Relaxed structures: P63/mmc Co(0001) on Fm-3m LaP(100)

10 cells of Co(0001) on 3 of LaP(100), with [1-100] along [011]; the film is strained by +4.1% and +0.1% in the plane and −2.3% along its normal. The learned potential PET-MAD placed the film on the substrate, for up to three pairs of terminations. DFT then relaxed up to 6 Å on each side of the interface, with the rest of the substrate held and the rest of the film rigid, and the same atoms of each slab alone.

The interface (Co60La24P24), relaxed in r2SCAN+rVV10:
108
Lattice="4.2778 0 0 0 12.8334 0 0 0 46.08" pbc="T T F"
P 4.277 0.009 6.545
P 4.277 4.287 6.545
P 4.277 8.565 6.545
La 2.141 2.151 6.596
La 2.141 6.429 6.596
La 2.141 10.707 6.596
La 0.003 0.008 9.539
P 2.133 2.144 9.507
La 0.003 4.286 9.539
P 2.133 6.421 9.507
La 0.003 8.564 9.539
P 2.133 10.699 9.507
P 0 0 12.519
La 2.139 2.139 12.519
P 0 4.278 12.519
La 2.139 6.417 12.519
P 0 8.556 12.519
La 2.139 10.694 12.519
La 0 0 15.544
P 2.139 2.139 15.544
La 0 4.278 15.544
P 2.139 6.417 15.544
La 0 8.556 15.544
P 2.139 10.694 15.544
P 0 0 18.569
La 2.139 2.139 18.569
P 0 4.278 18.569
La 2.139 6.417 18.569
P 0 8.556 18.569
La 2.139 10.694 18.569
La 0 0 21.594
P 2.139 2.139 21.594
La 0 4.278 21.594
P 2.139 6.417 21.594
La 0 8.556 21.594
P 2.139 10.694 21.594
P 0.024 0.004 24.539
La 2.161 2.136 24.525
P 0.024 4.267 24.54
La 2.171 6.416 24.555
P 0.022 8.553 24.581
La 2.171 10.688 24.552
La 0.07 0.001 27.404
La 0.067 4.265 27.406
La 0.177 8.549 27.475
P 2.257 6.35 27.834
P 2.263 10.752 27.847
P 2.096 2.131 27.892
Co 1.046 6.008 29.844
Co 3.151 7.248 29.84
Co 3.148 9.826 29.844
Co 1.04 11.068 29.846
Co 1.158 0.889 29.876
Co 3.3 2.122 29.855
Co 1.158 3.356 29.875
Co 3.151 4.775 29.901
Co 3.146 12.297 29.892
Co 1.071 8.536 30.049
Co 3.88 0.813 31.767
Co 1.752 2.121 31.815
Co 3.882 3.427 31.77
Co 1.707 4.685 31.797
Co 3.881 5.981 31.802
Co 1.715 7.212 31.834
Co 3.808 8.538 31.808
Co 1.712 9.863 31.835
Co 3.879 11.096 31.802
Co 1.706 12.391 31.796
Co 1.155 0.842 33.817
Co 3.3 2.121 33.802
Co 1.156 3.401 33.818
Co 3.285 4.683 33.814
Co 1.154 5.959 33.833
Co 3.295 7.25 33.829
Co 1.16 8.537 33.816
Co 3.295 9.825 33.829
Co 1.154 11.116 33.832
Co 3.284 12.393 33.814
Co 3.942 0.838 35.765
Co 1.803 2.121 35.765
Co 3.942 3.404 35.765
Co 1.803 4.688 35.765
Co 3.942 5.971 35.765
Co 1.803 7.254 35.765
Co 3.942 8.538 35.765
Co 1.803 9.821 35.765
Co 3.942 11.104 35.765
Co 1.803 12.388 35.765
Co 1.09 0.838 37.72
Co 3.229 2.121 37.72
Co 1.09 3.404 37.72
Co 3.229 4.688 37.72
Co 1.09 5.971 37.72
Co 3.229 7.254 37.72
Co 1.09 8.538 37.72
Co 3.229 9.821 37.72
Co 1.09 11.104 37.72
Co 3.229 12.388 37.72
Co 3.942 0.838 39.675
Co 1.803 2.121 39.675
Co 3.942 3.404 39.675
Co 1.803 4.688 39.675
Co 3.942 5.971 39.675
Co 1.803 7.254 39.675
Co 3.942 8.538 39.675
Co 1.803 9.821 39.675
Co 3.942 11.104 39.675
Co 1.803 12.388 39.675

The strained slab of P63/mmc Co(0001) alone (Co60), relaxed in r2SCAN+rVV10:
60
Lattice="4.2778 0 0 0 12.8334 0 0 0 23.04" pbc="T T F"
Co 1.125 0.837 6.639
Co 3.264 2.121 6.639
Co 1.125 3.404 6.639
Co 3.264 4.687 6.639
Co 1.125 5.971 6.639
Co 3.264 7.254 6.639
Co 1.125 8.537 6.639
Co 3.264 9.821 6.639
Co 1.125 11.104 6.639
Co 3.264 12.387 6.639
Co 3.932 0.837 8.531
Co 1.793 2.121 8.531
Co 3.932 3.404 8.531
Co 1.793 4.687 8.531
Co 3.932 5.971 8.531
Co 1.793 7.254 8.531
Co 3.932 8.537 8.531
Co 1.793 9.821 8.531
Co 3.932 11.104 8.531
Co 1.793 12.387 8.531
Co 1.152 0.837 10.558
Co 3.291 2.121 10.558
Co 1.152 3.404 10.558
Co 3.291 4.687 10.558
Co 1.152 5.971 10.558
Co 3.291 7.254 10.558
Co 1.152 8.537 10.558
Co 3.291 9.821 10.558
Co 1.152 11.104 10.558
Co 3.291 12.387 10.558
Co 3.957 0.837 12.498
Co 1.818 2.121 12.498
Co 3.957 3.404 12.498
Co 1.818 4.687 12.498
Co 3.957 5.971 12.498
Co 1.818 7.254 12.498
Co 3.957 8.537 12.498
Co 1.818 9.821 12.498
Co 3.957 11.104 12.498
Co 1.818 12.387 12.498
Co 1.105 0.837 14.452
Co 3.244 2.121 14.452
Co 1.105 3.404 14.452
Co 3.244 4.687 14.452
Co 1.105 5.971 14.452
Co 3.244 7.254 14.452
Co 1.105 8.537 14.452
Co 3.244 9.821 14.452
Co 1.105 11.104 14.452
Co 3.244 12.387 14.452
Co 3.957 0.837 16.407
Co 1.818 2.121 16.407
Co 3.957 3.404 16.407
Co 1.818 4.687 16.407
Co 3.957 5.971 16.407
Co 1.818 7.254 16.407
Co 3.957 8.537 16.407
Co 1.818 9.821 16.407
Co 3.957 11.104 16.407
Co 1.818 12.387 16.407
